Relaxed structures: P21/c MoO2(10-1) on C2/m Hf2Te(100)

4 cells of MoO2(10-1) on 3 of Hf2Te(100), with [010] along [001]; the film is strained by +3.1% and +0.6% in the plane and −2.7% along its normal. The learned potential PET-MAD placed the film on the substrate, for up to three pairs of terminations. DFT then relaxed up to 6 Å on each side of the interface, with the rest of the substrate held and the rest of the film rigid, and the same atoms of each slab alone.

The interface (48 Hf, 40 Mo, 80 O and 24 Te atoms), relaxed in r2SCAN+rVV10:
192
Lattice="0 10.0355 0 -11.2041 0 0 0 0 40.32" pbc="T T F"
Te -9.337 2.019 7.111
Te -5.603 2.019 7.111
Te -1.868 2.019 7.111
Hf -7.472 4.261 7.238
Hf -3.737 4.261 7.238
Hf -0.003 4.261 7.238
Hf -9.338 6.556 7.475
Hf -5.603 6.556 7.475
Hf -1.869 6.556 7.475
Te -7.472 8.783 7.873
Te -3.737 8.783 7.873
Te -0.002 8.783 7.873
Hf -7.47 1.325 9.212
Hf -3.735 1.325 9.212
Hf 0 1.325 9.212
Hf -9.337 3.905 9.606
Hf -5.602 3.905 9.606
Hf -1.868 3.905 9.606
Hf -7.47 6.231 9.747
Hf -3.735 6.231 9.747
Hf 0 6.231 9.747
Hf -9.338 8.796 10.108
Hf -5.603 8.796 10.108
Hf -1.868 8.796 10.108
Te -9.337 1.369 11.449
Te -5.602 1.369 11.449
Te -1.867 1.369 11.449
Hf -7.469 3.506 12.104
Hf -3.735 3.506 12.104
Hf 0 3.506 12.104
Hf -9.337 5.855 12.128
Hf -5.602 5.855 12.128
Hf -1.867 5.855 12.128
Te -7.469 8.115 12.213
Te -3.735 8.115 12.213
Te 0 8.115 12.213
Te -7.469 2.033 14.71
Te -3.735 2.033 14.71
Te 0 2.033 14.71
Hf -9.337 4.293 14.795
Hf -5.602 4.293 14.795
Hf -1.867 4.293 14.795
Hf -7.469 6.642 14.819
Hf -3.735 6.642 14.819
Hf 0 6.642 14.819
Te -9.367 8.787 15.421
Te -5.581 8.791 15.468
Te -1.871 8.774 15.485
Hf -9.35 1.281 16.729
Hf -1.867 1.308 16.733
Hf -5.584 1.314 16.761
Hf -9.32 6.212 17.222
Hf -7.441 3.833 17.314
Hf -11.157 3.852 17.334
Hf -5.618 6.225 17.271
Hf -1.842 6.179 17.338
Hf -3.777 3.789 17.372
Hf -7.511 8.629 17.609
Hf -11.196 8.63 17.694
Hf -3.727 8.563 17.698
Te -3.689 1.026 18.845
Te -7.492 1.101 18.823
Te -0.018 1.193 18.832
O -3.74 3.866 19.648
Hf -9.222 3.149 19.844
Hf -7.481 5.776 19.81
Hf -1.726 3.382 19.906
Hf -10.971 5.727 19.921
Te -1.873 7.813 19.95
Te -9.313 8.115 19.871
Te -5.73 8.159 19.87
Hf -5.786 3.128 19.96
Hf -4.069 5.857 19.952
O -5.863 4.942 20.923
O -9.16 4.951 20.859
O -1.153 4.832 21.219
O -1.838 1.917 21.295
O -4.841 1.914 21.358
O -10.252 2.147 21.38
O -7.427 2.493 21.376
Mo -8.944 6.485 22.349
Mo -6.112 6.44 22.467
Mo -0.614 6.381 22.637
Mo -3.235 6.519 22.568
Mo -3.302 1.621 22.659
Mo -8.828 1.679 22.685
Mo -6.172 1.597 22.788
Mo -0.48 1.616 22.758
O -10.332 7.549 23.424
O -7.563 7.553 23.421
O -4.665 7.589 23.412
O -1.884 7.683 23.488
O -8.891 0.04 23.607
O -3.301 0.048 23.626
O -3.313 4.929 23.552
O -1.936 2.541 23.734
O -8.897 5.091 23.698
O -0.508 0.015 23.759
O -10.258 2.463 23.828
O -4.683 2.471 23.778
O -6.139 4.999 23.803
O -6.145 10.002 23.779
O -7.533 2.517 23.875
O -0.521 4.922 23.87
Mo -10.164 9.034 24.777
Mo -4.564 9.05 24.809
Mo -10.13 4.097 24.914
Mo -4.568 4.096 24.896
Mo -7.692 9.046 24.851
Mo -2.074 9.115 24.914
Mo -2.091 4.129 25.002
Mo -7.667 4.18 25
O -6.103 8.122 25.805
O -0.497 8.151 25.835
O -6.089 3.214 25.949
O -0.508 3.197 25.942
O -8.971 7.993 25.968
O -3.355 8.029 25.99
O -10.316 0.52 26.074
O -4.715 0.521 26.081
O -8.942 3.095 26.124
O -3.365 3.074 26.095
O -10.328 5.58 26.094
O -4.714 5.599 26.067
O -7.598 0.606 26.212
O -1.999 0.621 26.204
O -7.599 5.679 26.25
O -2.006 5.677 26.218
Mo -6.007 1.627 27.152
Mo -0.405 1.627 27.152
Mo -6.007 6.645 27.152
Mo -0.405 6.645 27.152
Mo -9.135 1.545 27.314
Mo -3.533 1.545 27.314
Mo -9.135 6.562 27.314
Mo -3.533 6.562 27.314
O -7.54 2.547 28.231
O -1.938 2.547 28.231
O -7.54 7.565 28.231
O -1.938 7.565 28.231
O -10.413 2.633 28.391
O -4.811 2.633 28.391
O -10.413 7.651 28.391
O -4.811 7.651 28.391
O -6.155 0.159 28.479
O -0.553 0.159 28.479
O -6.155 5.177 28.479
O -0.553 5.177 28.479
O -9.042 0.032 28.628
O -3.44 0.032 28.628
O -9.042 5.05 28.628
O -3.44 5.05 28.628
Mo -7.455 4.055 29.5
Mo -1.853 4.055 29.5
Mo -7.455 9.073 29.5
Mo -1.853 9.073 29.5
Mo -10.57 4.108 29.619
Mo -4.968 4.108 29.619
Mo -10.57 9.126 29.619
Mo -4.968 9.126 29.619
O -8.963 3.11 30.631
O -3.361 3.11 30.631
O -8.963 8.128 30.631
O -3.361 8.128 30.631
O -6.262 3.049 30.764
O -0.66 3.049 30.764
O -6.262 8.066 30.764
O -0.66 8.066 30.764
O -7.606 0.468 30.926
O -2.004 0.468 30.926
O -7.606 5.485 30.926
O -2.004 5.485 30.926
O -10.45 0.518 31.07
O -4.848 0.518 31.07
O -10.45 5.535 31.07
O -4.848 5.535 31.07
Mo -8.954 1.663 31.817
Mo -3.352 1.663 31.817
Mo -8.954 6.681 31.817
Mo -3.352 6.681 31.817
Mo -6.344 1.613 31.953
Mo -0.742 1.613 31.953
Mo -6.344 6.631 31.953
Mo -0.742 6.631 31.953
O -10.408 2.096 33.005
O -4.806 2.096 33.005
O -10.408 7.114 33.005
O -4.806 7.114 33.005
O -7.707 1.642 33.27
O -2.106 1.642 33.27
O -7.707 6.66 33.27
O -2.106 6.66 33.27

The strained slab of P21/c MoO2(10-1) alone (40 Mo and 80 O atoms), relaxed in r2SCAN+rVV10:
120
Lattice="0 10.0355 0 -11.2041 0 0 0 0 25.6" pbc="T T F"
O -7.468 1.477 6.848
O -1.866 1.476 6.848
O -7.468 6.494 6.848
O -1.866 6.495 6.848
O -10.359 1.391 6.877
O -4.757 1.392 6.877
O -10.359 6.41 6.877
O -4.757 6.408 6.877
Mo -8.902 1.722 8.1
Mo -3.3 1.722 8.1
Mo -8.902 6.74 8.1
Mo -3.3 6.74 8.1
Mo -6.128 1.673 8.229
Mo -0.526 1.673 8.229
Mo -6.128 6.69 8.229
Mo -0.525 6.691 8.229
O -10.3 2.891 8.907
O -7.534 2.907 8.948
O -4.698 2.891 8.908
O -1.932 2.907 8.948
O -10.3 7.909 8.908
O -7.534 7.925 8.948
O -4.698 7.909 8.907
O -1.932 7.925 8.948
O -8.9 0.328 9.296
O -3.298 0.328 9.296
O -8.9 5.346 9.296
O -3.298 5.346 9.296
O -6.134 0.213 9.408
O -0.532 0.213 9.409
O -6.134 5.231 9.408
O -0.532 5.231 9.408
Mo -10.153 4.235 10.423
Mo -4.551 4.235 10.423
Mo -10.153 9.252 10.423
Mo -4.551 9.252 10.423
Mo -7.692 4.266 10.511
Mo -2.09 4.266 10.511
Mo -7.692 9.283 10.511
Mo -2.09 9.283 10.511
O -6.102 3.251 11.38
O -0.5 3.251 11.38
O -6.102 8.269 11.38
O -0.5 8.269 11.38
O -8.954 3.129 11.536
O -3.352 3.129 11.536
O -8.954 8.147 11.536
O -3.352 8.147 11.536
O -10.326 0.636 11.687
O -4.724 0.636 11.687
O -10.326 5.654 11.687
O -4.724 5.654 11.687
O -7.604 0.743 11.805
O -2.002 0.743 11.805
O -7.604 5.761 11.805
O -2.002 5.761 11.805
Mo -6.007 1.764 12.719
Mo -0.405 1.764 12.719
Mo -6.007 6.782 12.719
Mo -0.405 6.782 12.719
Mo -9.135 1.681 12.881
Mo -3.533 1.681 12.881
Mo -9.135 6.699 12.881
Mo -3.533 6.699 12.881
O -7.54 2.684 13.797
O -1.938 2.684 13.797
O -7.54 7.702 13.797
O -1.938 7.702 13.797
O -6.155 0.296 14.046
O -0.553 0.296 14.046
O -10.413 2.769 13.957
O -4.811 2.769 13.957
O -6.155 5.314 14.046
O -0.553 5.314 14.046
O -10.413 7.787 13.957
O -4.811 7.787 13.957
O -9.042 0.169 14.194
O -3.44 0.169 14.194
O -9.042 5.186 14.194
O -3.44 5.186 14.194
Mo -7.455 4.192 15.066
Mo -1.853 4.192 15.066
Mo -7.455 9.21 15.066
Mo -1.853 9.21 15.066
Mo -10.57 4.244 15.186
Mo -4.968 4.244 15.186
Mo -10.57 9.262 15.186
Mo -4.968 9.262 15.186
O -8.963 3.247 16.197
O -3.36 3.247 16.197
O -8.963 8.264 16.197
O -3.36 8.264 16.197
O -6.262 3.185 16.331
O -0.66 3.185 16.331
O -6.262 8.203 16.331
O -0.66 8.203 16.331
O -7.606 0.604 16.493
O -2.004 0.604 16.493
O -7.606 5.622 16.493
O -2.004 5.622 16.493
O -10.449 0.654 16.637
O -4.847 0.654 16.637
O -10.449 5.672 16.637
O -4.847 5.672 16.637
Mo -8.954 1.8 17.383
Mo -3.352 1.8 17.383
Mo -8.954 6.818 17.383
Mo -3.352 6.818 17.383
Mo -6.344 1.75 17.52
Mo -0.742 1.75 17.52
Mo -6.344 6.768 17.52
Mo -0.742 6.768 17.52
O -10.408 2.232 18.571
O -4.806 2.232 18.571
O -10.408 7.25 18.571
O -4.806 7.25 18.571
O -7.707 1.779 18.837
O -2.105 1.779 18.837
O -7.707 6.797 18.837
O -2.105 6.797 18.837
